Relaxed structures: F-43m AlP(110) on Cmc21 ZrGeTe4(010)

6 cells of AlP(110) on 3 of ZrGeTe4(010), with [1-10] along [10-1]; the film is strained by +3.4% and +1.5% in the plane and −1.3% along its normal. The learned potential PET-MAD placed the film on the substrate, for up to three pairs of terminations. DFT then relaxed up to 6 Å on each side of the interface, with the rest of the substrate held and the rest of the film rigid, and the same atoms of each slab alone.

The interface (60 Al, 18 Ge, 60 P, 72 Te and 18 Zr atoms), relaxed in r2SCAN+rVV10:
228
Lattice="3.9951 11.0912 0 -11.9854 0 0 0 0 57.6" pbc="T T F"
Te -7.984 10.726 7.253
Te -3.989 10.726 7.253
Te 0.006 10.726 7.253
Te -7.988 2.08 8.491
Te -3.993 2.08 8.491
Te 0.002 2.08 8.491
Te -5.997 8.044 8.847
Te -2.002 8.044 8.847
Te 1.993 8.044 8.847
Zr -9.986 0.023 9.373
Zr -5.991 0.023 9.373
Zr -1.996 0.023 9.373
Te -9.989 4.697 10.493
Te -5.994 4.697 10.493
Te -1.999 4.697 10.493
Ge -7.992 7.691 10.609
Ge -3.997 7.691 10.609
Ge -0.002 7.691 10.609
Ge -9.988 2.131 11.292
Ge -5.993 2.131 11.292
Ge -1.998 2.131 11.292
Te -7.987 10.258 11.411
Te -3.992 10.258 11.411
Te 0.003 10.258 11.411
Zr -7.99 5.552 12.518
Zr -3.995 5.552 12.518
Zr 0 5.552 12.518
Te -7.99 2.52 13.036
Te -3.995 2.52 13.036
Te 0 2.52 13.036
Te -5.993 7.613 13.369
Te -1.998 7.613 13.369
Te 1.998 7.613 13.369
Te -9.988 5.219 14.702
Te -5.993 5.219 14.702
Te -1.998 5.219 14.702
Te -5.993 10.764 15.295
Te -1.998 10.764 15.295
Te 1.998 10.764 15.295
Te -9.988 2.068 16.628
Te -5.993 2.068 16.628
Te -1.998 2.068 16.628
Te -7.99 8.065 16.96
Te -3.995 8.065 16.96
Te 0 8.065 16.96
Zr -7.99 0.006 17.478
Zr -3.995 0.006 17.478
Zr 0 0.006 17.478
Te -7.99 4.695 18.612
Te -3.995 4.695 18.612
Te 0 4.695 18.612
Ge -5.993 7.665 18.711
Ge -1.998 7.665 18.711
Ge 1.998 7.665 18.711
Ge -7.99 2.119 19.413
Ge -3.995 2.119 19.413
Ge 0 2.119 19.413
Te -5.993 10.241 19.512
Te -1.998 10.241 19.512
Te 1.998 10.241 19.512
Zr -5.993 5.552 20.646
Zr -1.998 5.552 20.646
Zr 1.998 5.552 20.646
Te -9.988 2.52 21.164
Te -5.993 2.52 21.164
Te -1.998 2.52 21.164
Te -7.99 7.613 21.496
Te -3.995 7.613 21.496
Te 0 7.613 21.496
Te -7.99 5.219 22.83
Te -3.995 5.219 22.83
Te 0 5.219 22.83
Te -7.99 10.764 23.422
Te -3.995 10.764 23.422
Te 0 10.764 23.422
Te -7.99 2.068 24.756
Te -3.995 2.068 24.756
Te 0 2.068 24.756
Te -5.993 8.065 25.088
Te -1.998 8.065 25.088
Te 1.998 8.065 25.088
Zr -9.984 -0.001 25.589
Zr -6.008 0.007 25.606
Zr 2.008 11.083 25.591
Te -1.947 4.671 26.714
Te -9.992 4.726 26.787
Te -5.985 4.761 26.776
Ge -7.987 7.683 26.812
Ge -3.946 7.686 26.874
Ge -0.046 7.686 26.883
Ge -9.969 2.123 27.492
Ge -1.962 2.091 27.507
Ge -6.025 2.173 27.515
Te -7.973 10.247 27.632
Te -4.009 10.264 27.635
Te -0.002 10.271 27.605
Zr -3.853 5.505 28.767
Zr -8.02 5.586 28.774
Zr -0.047 5.563 28.84
Te -3.987 2.411 29.241
Te 0.052 2.443 29.277
Te -8.032 2.538 29.312
Te -1.998 7.621 29.448
Te 1.943 7.714 29.448
Te -5.942 7.543 29.674
Te -5.904 5.024 30.793
Te -1.906 4.524 30.946
Te 1.938 5.553 31.203
P -0.478 9.149 32.864
P -5.955 11.071 32.888
P -3.29 1.773 32.975
P -8.575 3.634 33.077
P -7.337 7.446 33.067
Al 0.271 6.957 33.241
P -1.663 5.54 33.278
Al -1.456 3.154 33.378
Al -6.797 5.189 33.386
Al -8.205 1.377 33.501
Al -5.574 8.869 33.505
Al 1.152 10.661 33.51
Al -1.755 9.576 34.84
Al -11.134 0.382 34.91
Al -4.495 2.22 34.928
P -3.812 8.293 34.948
P -6.454 0.804 34.95
P 0.202 2.677 34.978
Al -9.821 4.077 35.009
P -5.163 4.542 34.966
Al -3.268 5.992 34.981
Al -8.483 7.815 35.044
P 2.859 10.118 35.019
P 1.578 6.393 35.092
Al -7.816 1.289 36.893
P -3.174 1.798 36.892
Al -1.182 3.158 36.891
P -8.462 3.608 36.914
Al -6.497 5.013 36.907
P -1.837 5.484 36.859
Al 0.141 6.88 36.916
P -7.117 7.332 36.933
Al -5.155 8.731 36.91
P -0.502 9.188 36.869
Al 1.481 10.581 36.918
P -5.821 11.03 36.881
Al -11.156 0.394 38.804
P -6.472 0.857 38.804
Al -4.497 2.243 38.804
P 0.186 2.706 38.804
Al -9.824 4.091 38.804
P -5.14 4.554 38.804
Al -3.165 5.94 38.804
P 1.518 6.403 38.804
Al -8.492 7.788 38.804
P -3.809 8.252 38.804
Al -1.834 9.637 38.804
P 2.85 10.1 38.804
Al -7.826 1.318 40.711
P -3.143 1.782 40.711
Al -1.168 3.167 40.711
P -8.47 3.63 40.711
Al -6.495 5.015 40.711
P -1.811 5.479 40.711
Al 0.164 6.864 40.711
P -7.138 7.327 40.711
Al -5.163 8.712 40.711
P -0.479 9.176 40.711
Al 1.496 10.561 40.711
P -5.806 11.024 40.711
Al -11.156 0.394 42.617
P -6.472 0.857 42.618
Al -4.497 2.243 42.617
P 0.186 2.706 42.618
Al -9.824 4.091 42.617
P -5.14 4.554 42.618
Al -3.165 5.94 42.617
P 1.518 6.403 42.618
Al -8.492 7.788 42.617
P -3.809 8.252 42.618
Al -1.834 9.637 42.617
P 2.85 10.1 42.618
Al -7.826 1.318 44.524
P -3.143 1.782 44.524
Al -1.168 3.167 44.524
P -8.47 3.63 44.524
Al -6.495 5.015 44.524
P -1.811 5.479 44.524
Al 0.164 6.864 44.524
P -7.138 7.327 44.524
Al -5.163 8.712 44.524
P -0.479 9.176 44.524
Al 1.496 10.561 44.524
P -5.806 11.024 44.524
Al -11.169 0.403 46.408
P -6.498 0.87 46.442
Al -4.511 2.251 46.408
P 0.161 2.718 46.442
Al -9.838 4.1 46.408
P -5.166 4.567 46.442
Al -3.179 5.948 46.408
P 1.492 6.415 46.442
Al -8.506 7.797 46.408
P -3.834 8.264 46.442
Al -1.847 9.645 46.408
P 2.824 10.112 46.442
P -3.144 1.786 48.333
P -8.471 3.634 48.333
P -1.813 5.483 48.333
P -7.14 7.332 48.333
P -0.481 9.18 48.333
P -5.808 11.028 48.333
Al -7.831 1.326 48.404
Al -1.173 3.174 48.404
Al -6.5 5.023 48.404
Al 0.159 6.871 48.404
Al -5.168 8.72 48.404
Al 1.491 10.568 48.404
Al -11.543 0.533 49.782
Al -4.884 2.382 49.782
Al -10.211 4.23 49.782
Al -3.553 6.079 49.782
Al -8.88 7.927 49.782
Al -2.221 9.776 49.782
P -6.587 0.902 50.37
P 0.071 2.751 50.37
P -5.256 4.599 50.37
P 1.403 6.448 50.37
P -3.924 8.296 50.37
P 2.735 10.145 50.37

The strained slab of F-43m AlP(110) alone (60 Al and 60 P atoms), relaxed in r2SCAN+rVV10:
120
Lattice="3.9951 11.0912 0 -11.9854 0 0 0 0 30.72" pbc="T T F"
P -3.242 1.819 6.654
P -8.571 3.668 6.653
P -1.912 5.516 6.653
P -7.237 7.364 6.653
P -0.579 9.213 6.653
P -5.905 11.061 6.654
Al -8.2 1.451 7.243
Al -1.54 3.299 7.242
Al -6.868 5.146 7.243
Al -0.209 6.995 7.243
Al -5.536 8.844 7.242
Al 1.123 10.692 7.243
Al -11.146 0.393 8.622
Al -4.489 2.243 8.62
Al -9.816 4.091 8.621
Al -3.156 5.94 8.621
Al -8.483 7.789 8.621
Al -1.825 9.636 8.621
P -6.458 0.853 8.691
P 0.2 2.701 8.692
P -5.126 4.551 8.692
P 1.533 6.4 8.692
P -3.796 8.248 8.691
P 2.864 10.097 8.692
Al -7.825 1.32 10.616
P -3.153 1.787 10.582
Al -1.166 3.168 10.617
P -8.48 3.635 10.583
Al -6.494 5.016 10.617
P -1.821 5.483 10.583
Al 0.165 6.865 10.617
P -7.148 7.331 10.583
Al -5.162 8.713 10.617
P -0.489 9.18 10.583
Al 1.497 10.562 10.617
P -5.815 11.029 10.584
Al -11.144 0.388 12.501
P -6.461 0.851 12.501
Al -4.486 2.236 12.501
P 0.198 2.7 12.501
Al -9.812 4.085 12.501
P -5.129 4.548 12.501
Al -3.154 5.934 12.501
P 1.53 6.397 12.501
Al -8.481 7.782 12.501
P -3.797 8.245 12.501
Al -1.822 9.631 12.501
P 2.861 10.094 12.501
Al -7.815 1.312 14.408
P -3.131 1.776 14.408
Al -1.156 3.161 14.408
P -8.458 3.624 14.408
Al -6.483 5.009 14.408
P -1.8 5.473 14.408
Al 0.175 6.858 14.408
P -7.126 7.321 14.408
Al -5.151 8.706 14.408
P -0.468 9.17 14.408
Al 1.507 10.555 14.408
P -5.795 11.018 14.408
Al -11.144 0.388 16.314
P -6.461 0.851 16.315
Al -4.486 2.236 16.314
P 0.198 2.7 16.315
Al -9.812 4.085 16.314
P -5.129 4.548 16.315
Al -3.154 5.934 16.314
P 1.53 6.397 16.315
Al -8.481 7.782 16.314
P -3.797 8.245 16.315
Al -1.822 9.631 16.314
P 2.861 10.094 16.315
Al -7.815 1.312 18.221
P -3.131 1.776 18.221
Al -1.156 3.161 18.221
P -8.458 3.624 18.221
Al -6.483 5.009 18.221
P -1.8 5.473 18.221
Al 0.175 6.858 18.221
P -7.126 7.321 18.221
Al -5.151 8.706 18.221
P -0.468 9.17 18.221
Al 1.507 10.555 18.221
P -5.795 11.018 18.221
Al -11.158 0.397 20.106
P -6.486 0.864 20.139
Al -4.499 2.245 20.106
P 0.172 2.712 20.139
Al -9.826 4.094 20.106
P -5.155 4.561 20.139
Al -3.167 5.942 20.106
P 1.504 6.409 20.139
Al -8.494 7.791 20.106
P -3.823 8.258 20.139
Al -1.836 9.639 20.106
P 2.836 10.106 20.139
P -3.133 1.78 22.03
P -8.46 3.628 22.03
P -1.801 5.477 22.03
P -7.128 7.325 22.03
P -0.47 9.174 22.03
P -5.796 11.022 22.03
Al -7.82 1.32 22.101
Al -1.161 3.168 22.101
Al -6.488 5.017 22.101
Al 0.17 6.865 22.101
Al -5.157 8.714 22.101
Al 1.502 10.562 22.101
Al -11.531 0.527 23.479
Al -4.873 2.376 23.479
Al -10.2 4.224 23.479
Al -3.541 6.073 23.479
Al -8.868 7.921 23.479
Al -2.209 9.77 23.479
P -6.576 0.896 24.067
P 0.083 2.745 24.067
P -5.244 4.593 24.067
P 1.414 6.442 24.067
P -3.913 8.29 24.067
P 2.746 10.139 24.067
